Relaxed structures: Fm-3m RbCl(100) on C2/c Y2SiO5(10-1)

4 cells of RbCl(100) on 1 of Y2SiO5(10-1), with [001] along [010]; the film is strained by +2.3% and −4.7% in the plane and +0.5% along its normal. The learned potential PET-MAD placed the film on the substrate, for up to three pairs of terminations. DFT then relaxed up to 6 Å on each side of the interface, with the rest of the substrate held and the rest of the film rigid, and the same atoms of each slab alone.

The interface (24 Cl, 80 O, 24 Rb, 16 Si and 32 Y atoms), relaxed in r2SCAN+rVV10:
176
Lattice="6.704 0 0 0 12.4875 0 0 0 51.2" pbc="T T F"
O 2.984 3.178 6.53
O 0.395 9.418 6.504
O 1.784 0.654 6.666
O 1.585 6.897 6.67
Y 1.71 4.808 7.229
Y 1.655 11.051 7.224
Si 2.59 1.858 7.38
Si 0.768 8.102 7.368
O 6.327 4.35 7.459
O 3.739 10.589 7.46
O 3.911 1.316 8.217
Y 5.967 2.315 8.173
O 6.143 7.563 8.195
Y 4.083 8.552 8.175
O 1.522 2.506 8.494
O 1.824 8.751 8.495
O 6.327 0.091 8.861
O 3.731 6.327 8.862
Y 5.83 5.545 9.265
Y 4.233 11.784 9.27
O 1.383 5.298 9.442
O 1.971 11.54 9.438
O 5.968 3.351 10.056
Si 2.751 5.924 10.102
O 4.085 9.591 10.057
Si 0.605 12.168 10.098
Y 1.646 3.095 10.632
Y 1.706 9.342 10.632
O 3.372 4.613 10.837
O 6.68 10.858 10.829
O 0.918 0.916 11.068
O 2.44 7.162 11.068
O 5.743 5.852 11.586
O 4.314 12.095 11.588
O 3.344 2.121 11.873
O 0.009 8.365 11.873
Y 5.062 3.652 12.064
Y 4.994 9.896 12.064
O 0.649 3.321 12.544
O 2.703 9.565 12.544
Si 3.963 0.807 12.616
Si 6.093 7.051 12.616
Y 0.849 1.166 13.287
Y 2.503 7.409 13.287
O 5.29 1.431 13.359
O 4.766 7.675 13.359
O 2.914 0.32 13.762
O 0.438 6.564 13.762
O 2.914 5.276 13.962
O 0.438 11.52 13.962
O 5.29 4.165 14.364
Y 0.849 4.43 14.437
O 4.766 10.408 14.364
Y 2.503 10.674 14.437
Si 3.963 4.789 15.108
Si 6.093 11.032 15.108
O 0.649 2.274 15.179
O 2.703 8.518 15.179
Y 5.062 1.943 15.66
Y 4.994 8.187 15.66
O 3.344 3.474 15.851
O 0.009 9.718 15.851
O 4.334 6.005 16.102
O 5.722 12.249 16.102
O 0.982 4.715 16.689
O 2.37 10.959 16.689
O 3.361 1.002 16.939
O 6.695 7.246 16.939
Y 1.642 2.533 17.13
Y 1.71 8.777 17.13
O 6.055 2.202 17.611
O 4.001 8.446 17.611
Si 0.611 5.932 17.682
Si 2.741 12.175 17.682
Y 5.855 0.046 18.353
O 1.414 0.312 18.426
Y 4.201 6.29 18.353
O 1.938 6.556 18.426
O 6.266 5.444 18.828
O 3.79 11.688 18.828
O 3.79 4.157 19.028
O 6.266 10.4 19.028
O 1.414 3.046 19.431
O 1.938 9.289 19.431
Y 5.855 3.311 19.503
Y 4.201 9.555 19.503
O 6.055 1.155 20.246
Si 2.741 3.669 20.174
O 4.001 7.399 20.246
Si 0.611 9.913 20.174
Y 1.642 0.824 20.726
Y 1.71 7.068 20.726
O 3.374 2.349 20.898
O 6.682 8.593 20.898
O 2.384 4.881 21.179
O 0.968 11.125 21.178
O 5.778 3.578 21.748
O 4.279 9.822 21.749
O 0.049 6.11 22.029
O 3.301 12.353 22.036
Y 5.073 1.392 22.172
Y 4.983 7.637 22.171
O 0.709 1.116 22.71
Si 6.096 4.799 22.744
O 2.644 7.357 22.711
Si 3.963 11.042 22.747
Y 2.448 5.198 23.448
O 4.728 5.447 23.384
Y 0.911 11.443 23.447
O 5.332 11.691 23.384
O 0.378 4.357 23.974
O 2.979 10.598 23.978
O 2.876 3.049 24.127
O 0.479 9.294 24.118
O 5.307 1.923 24.364
O 4.752 8.166 24.365
Y 0.86 2.157 24.649
Y 2.492 8.398 24.651
Si 4.045 2.598 25.18
Si 6.018 8.842 25.174
O 0.511 0.086 25.33
O 2.849 6.327 25.331
Y 4.944 5.968 25.616
Y 5.121 12.211 25.618
O 3.52 1.32 26.046
O 4.583 3.865 26.004
O 6.552 7.564 26.036
O 5.485 10.108 26.004
Cl 0.931 2.951 27.472
Cl 2.433 9.195 27.475
Rb 1.544 6.093 27.8
Rb 1.82 12.338 27.8
Cl 4.822 6.03 28.422
Cl 5.249 12.271 28.424
Rb 4.403 2.848 28.46
Rb 5.674 9.092 28.458
Rb 1.493 2.986 31.445
Cl 1.621 6.112 31.394
Rb 1.89 9.23 31.44
Cl 1.76 12.356 31.395
Cl 4.875 2.971 31.636
Rb 4.983 6.093 31.584
Cl 5.213 9.214 31.635
Rb 5.102 12.336 31.586
Cl 1.691 2.98 34.809
Rb 5.043 2.98 34.809
Rb 1.691 6.102 34.809
Cl 5.043 6.102 34.809
Cl 1.691 9.224 34.809
Rb 5.043 9.224 34.809
Rb 1.691 12.345 34.809
Cl 5.043 12.345 34.809
Rb 1.691 2.98 38.104
Cl 5.043 2.98 38.104
Cl 1.691 6.102 38.104
Rb 5.043 6.102 38.104
Rb 1.691 9.224 38.104
Cl 5.043 9.224 38.104
Cl 1.691 12.345 38.104
Rb 5.043 12.345 38.104
Cl 1.693 2.989 41.409
Rb 5.054 2.987 41.398
Rb 1.703 6.109 41.398
Cl 5.045 6.111 41.409
Cl 1.693 9.233 41.409
Rb 5.054 9.231 41.398
Rb 1.703 12.353 41.398
Cl 5.045 12.355 41.409
Rb 1.692 2.985 44.668
Cl 5.043 2.986 44.669
Cl 1.691 6.108 44.669
Rb 5.044 6.107 44.668
Rb 1.692 9.229 44.668
Cl 5.043 9.23 44.669
Cl 1.691 12.352 44.669
Rb 5.044 12.35 44.668

The strained slab of Fm-3m RbCl(100) alone (24 Cl and 24 Rb atoms), relaxed in r2SCAN+rVV10:
48
Lattice="6.704 0 0 0 12.4875 0 0 0 30.24" pbc="T T F"
Cl 1.692 2.985 6.919
Rb 5.045 2.98 6.936
Rb 1.699 6.107 6.903
Cl 5.051 6.103 6.907
Cl 1.688 9.225 6.916
Rb 5.041 9.223 6.925
Rb 1.702 12.348 6.926
Cl 5.05 12.345 6.921
Rb 1.705 2.984 10.186
Cl 5.054 2.981 10.176
Cl 1.707 6.106 10.172
Rb 5.061 6.103 10.177
Rb 1.703 9.228 10.189
Cl 5.046 9.226 10.179
Cl 1.697 12.349 10.177
Rb 5.052 12.346 10.182
Cl 1.692 2.975 13.476
Rb 5.044 2.975 13.476
Rb 1.692 6.097 13.476
Cl 5.044 6.097 13.476
Cl 1.692 9.219 13.476
Rb 5.044 9.219 13.476
Rb 1.692 12.341 13.476
Cl 5.044 12.341 13.476
Rb 1.692 2.975 16.771
Cl 5.044 2.975 16.771
Cl 1.692 6.097 16.771
Rb 5.044 6.097 16.771
Rb 1.692 9.219 16.771
Cl 5.044 9.219 16.771
Cl 1.692 12.341 16.771
Rb 5.044 12.341 16.771
Cl 1.694 2.984 20.076
Rb 5.055 2.982 20.065
Rb 1.703 6.104 20.065
Cl 5.046 6.106 20.076
Cl 1.694 9.228 20.076
Rb 5.055 9.226 20.065
Rb 1.703 12.348 20.065
Cl 5.046 12.35 20.076
Rb 1.693 2.98 23.335
Cl 5.044 2.981 23.337
Cl 1.692 6.103 23.337
Rb 5.045 6.102 23.335
Rb 1.693 9.224 23.335
Cl 5.044 9.225 23.337
Cl 1.692 12.347 23.337
Rb 5.045 12.345 23.335

The interface (24 Cl, 80 O, 24 Rb, 16 Si and 32 Y atoms), relaxed in r2SCAN+rVV10:
176
Lattice="6.704 0 0 0 12.4875 0 0 0 51.84" pbc="T T F"
O 3.948 6.205 6.752
O 6.107 12.444 6.754
O 1.373 5.324 7.19
O 1.976 11.562 7.188
Y 5.903 5.537 7.338
Y 4.15 11.778 7.335
Si 2.784 5.902 7.82
Si 0.568 12.144 7.821
O 6 3.556 7.944
O 4.055 9.799 7.945
Y 1.461 3.179 8.452
Y 1.892 9.421 8.452
O 0.897 0.965 8.759
O 3.217 4.616 8.76
O 2.464 7.208 8.762
O 0.14 10.86 8.767
O 5.678 5.846 9.477
O 4.377 12.091 9.473
O 3.307 2.072 9.593
O 0.044 8.314 9.594
Y 4.96 3.655 9.872
Y 5.098 9.901 9.872
Si 3.933 0.823 10.424
O 0.611 3.321 10.383
Si 6.122 7.066 10.428
O 2.741 9.565 10.383
Y 0.798 1.146 11.049
Y 2.554 7.391 11.051
O 5.234 1.468 11.184
O 4.821 7.712 11.186
O 2.868 0.327 11.543
O 0.482 6.572 11.55
O 2.921 5.271 11.785
O 0.429 11.515 11.785
O 5.29 4.165 12.188
O 4.766 10.408 12.188
Y 0.849 4.43 12.26
Y 2.503 10.674 12.26
Si 3.963 4.789 12.932
Si 6.093 11.032 12.932
O 0.649 2.274 13.003
O 2.703 8.518 13.003
Y 5.062 1.943 13.483
Y 4.994 8.187 13.483
O 3.344 3.474 13.675
O 0.009 9.718 13.675
O 4.334 6.005 13.925
O 5.722 12.249 13.925
O 0.982 4.715 14.512
O 2.37 10.959 14.512
O 3.361 1.002 14.763
O 6.695 7.246 14.763
Y 1.642 2.533 14.954
Y 1.71 8.777 14.954
O 6.055 2.202 15.434
O 4.001 8.446 15.434
Si 0.611 5.932 15.506
Si 2.741 12.175 15.506
Y 5.855 0.046 16.177
O 1.414 0.312 16.249
Y 4.201 6.29 16.177
O 1.938 6.556 16.249
O 6.266 5.444 16.652
O 3.79 11.688 16.652
O 3.79 4.157 16.852
O 6.266 10.4 16.852
O 1.414 3.046 17.254
Y 5.855 3.311 17.327
O 1.938 9.289 17.254
Y 4.201 9.555 17.327
Si 2.741 3.669 17.998
Si 0.611 9.913 17.998
O 6.055 1.155 18.069
O 4.001 7.399 18.069
Y 1.642 0.824 18.55
Y 1.71 7.068 18.55
O 3.361 2.355 18.741
O 6.695 8.599 18.741
O 2.37 4.886 18.991
O 0.982 11.13 18.991
O 5.722 3.596 19.578
O 4.334 9.84 19.578
O 0.009 6.127 19.829
O 3.344 12.37 19.829
Y 5.062 1.414 20.02
Y 4.994 7.658 20.02
O 0.649 1.083 20.501
O 2.703 7.327 20.501
Si 6.093 4.812 20.572
Si 3.963 11.056 20.572
Y 2.525 5.159 21.244
Y 0.827 11.403 21.244
O 4.785 5.431 21.348
O 5.271 11.675 21.348
O 0.477 4.302 21.661
O 2.875 10.545 21.661
O 2.901 2.983 21.936
O 0.451 9.226 21.934
O 5.265 1.911 22.342
O 4.791 8.155 22.342
Y 0.824 2.208 22.393
Y 2.529 8.452 22.393
O 0.677 0.049 23.128
Si 3.963 2.568 23.091
O 2.676 6.293 23.128
Si 6.094 8.812 23.09
Y 4.954 6.016 23.695
Y 5.104 12.259 23.695
O 3.421 1.362 24.039
O 4.304 3.842 24.012
O 6.638 7.606 24.037
O 5.755 10.086 24.012
O 0.045 5.009 24.586
O 3.308 11.252 24.584
O 0.851 2.416 24.651
O 2.502 8.66 24.651
Y 1.614 0.24 25.078
Y 1.74 6.483 25.078
Si 0.437 3.727 25.513
Si 2.918 9.97 25.513
O 3.926 6.015 25.677
O 6.133 12.257 25.677
Y 3.901 3.965 26.183
Y 6.159 10.208 26.183
O 1.752 4.368 26.271
O 1.604 10.612 26.271
O 5.991 3.386 26.603
O 4.069 9.63 26.602
Cl 2.418 1.334 27.619
Cl 0.937 7.578 27.618
Rb 5.663 1.138 28.104
Rb 4.395 7.384 28.105
Rb 0.732 4.479 28.789
Rb 2.623 10.723 28.789
Cl 4.027 4.331 28.98
Cl 6.032 10.573 28.98
Rb 1.847 1.399 31.803
Cl 5.206 1.351 31.753
Rb 1.504 7.643 31.802
Cl 4.848 7.595 31.753
Cl 1.388 4.51 32.007
Rb 4.767 4.468 32.022
Rb 5.288 10.711 32.022
Cl 1.963 10.754 32.007
Cl 1.674 1.369 35.194
Rb 5.026 1.369 35.194
Rb 1.674 4.491 35.194
Cl 5.026 4.491 35.194
Cl 1.674 7.613 35.194
Rb 5.026 7.613 35.194
Rb 1.674 10.735 35.194
Cl 5.026 10.735 35.194
Rb 1.674 1.369 38.489
Cl 5.026 1.369 38.489
Cl 1.674 4.491 38.489
Rb 5.026 4.491 38.489
Rb 1.674 7.613 38.489
Cl 5.026 7.613 38.489
Cl 1.674 10.735 38.489
Rb 5.026 10.735 38.489
Cl 1.676 1.379 41.794
Rb 5.037 1.377 41.782
Rb 1.685 4.499 41.782
Cl 5.028 4.501 41.794
Cl 1.676 7.622 41.794
Rb 5.037 7.621 41.782
Rb 1.685 10.742 41.782
Cl 5.028 10.744 41.794
Rb 1.675 1.374 45.053
Cl 5.026 1.376 45.054
Cl 1.674 4.498 45.054
Rb 5.027 4.496 45.053
Rb 1.675 7.618 45.053
Cl 5.026 7.619 45.054
Cl 1.674 10.741 45.054
Rb 5.027 10.74 45.053
